Relaxed point defects in GdGaO3 (Pnma)

Each is one defect in a periodic cell, named by the atoms that it adds and removes. Nearby atoms may have rearranged, and its site needn't be the most stable one. Unless it was free, the lattice is the bulk crystal's, which may come from another functional.

One interstitial Ni atom (Ga16Gd16NiO48), relaxed in r2SCAN with the lattice free:
81
Lattice="-0.0158 0.0242 -10.6806 -5.5994 -7.6493 -5.3312 -5.6031 7.6636 5.3147" pbc="T T T"
Gd -5.257 -5.675 -13.558
O -4.468 -3.353 -12.304
O -7.282 -3.383 -11.763
O -5.796 -5.611 -11.315
Gd -3.187 -1.905 -10.766
Ga -5.627 -3.767 -10.69
Gd -8.723 -1.873 -10.737
Ga -5.635 0.016 -10.678
O -5.474 -1.885 -10.165
O -3.949 -4.207 -9.624
O -9.528 0.424 -9.64
O -3.95 0.368 -9.621
O -6.736 -4.147 -9.071
O -6.743 0.391 -9.078
O -1.113 0.382 -9.089
O -2.679 -1.945 -8.56
O -8.257 -1.891 -8.518
Gd -5.288 -5.679 -8.062
Gd -5.254 1.896 -8.099
Ga -2.828 -3.828 -8.007
Ga -8.392 0.042 -8.022
Ga -2.848 -0.016 -8.033
Ga -2.807 3.832 -8.015
Gd -6 -1.903 -7.934
O -8.626 1.948 -7.493
O -2.963 1.906 -7.544
O -4.536 -3.453 -6.966
O -10.044 -0.383 -7.019
O -4.554 -0.368 -6.961
O -4.416 4.156 -6.879
O -1.791 -0.431 -6.513
O -7.304 -3.431 -6.405
O -7.311 -0.351 -6.399
O -7.3 4.211 -6.389
O -5.746 1.94 -5.857
O -5.77 -5.729 -5.826
Gd -3.23 -1.918 -5.478
Ga -10.837 0.357 -5.527
Ga -5.641 -3.804 -5.357
Gd -8.757 -1.939 -5.41
Ga -5.617 7.676 -5.363
Ga -5.636 0.012 -5.331
Gd -2.519 1.922 -5.29
Gd -7.986 2.01 -5.286
Ga -5.558 3.823 -5.282
O -5.427 5.747 -4.861
O -5.491 -1.912 -4.832
Ni -1.018 -0.838 -4.392
O -3.938 -4.194 -4.281
O -4.014 0.41 -4.253
O -9.412 0.511 -4.304
O -3.929 3.43 -4.237
O -6.727 -4.184 -3.742
O -6.736 0.399 -3.72
O -6.726 3.464 -3.738
O -1.44 0.765 -3.621
O -8.26 -1.901 -3.181
O -2.56 -1.871 -3.228
Ga -2.796 -3.816 -2.678
Ga -8.4 0.032 -2.668
Gd -5.297 1.926 -2.737
Gd -5.975 -1.898 -2.596
Ga -2.886 0.051 -2.591
Ga -2.845 3.824 -2.645
Gd -6.013 5.763 -2.572
O -8.585 1.94 -2.149
O -3.109 1.961 -2.013
O -10.077 -0.368 -1.614
O -4.507 -0.4 -1.59
O -4.52 4.256 -1.607
O -7.287 -0.37 -1.068
O -7.318 4.213 -1.08
O -1.693 -0.403 -1.033
O -5.795 1.901 -0.503
Ga -5.605 3.771 0.013
Gd -8.064 1.931 0.074
Gd -2.457 1.881 0.134
O -5.344 5.52 0.638
O -3.91 3.362 1.09
O -6.758 3.364 1.627
Gd -5.886 5.609 2.964
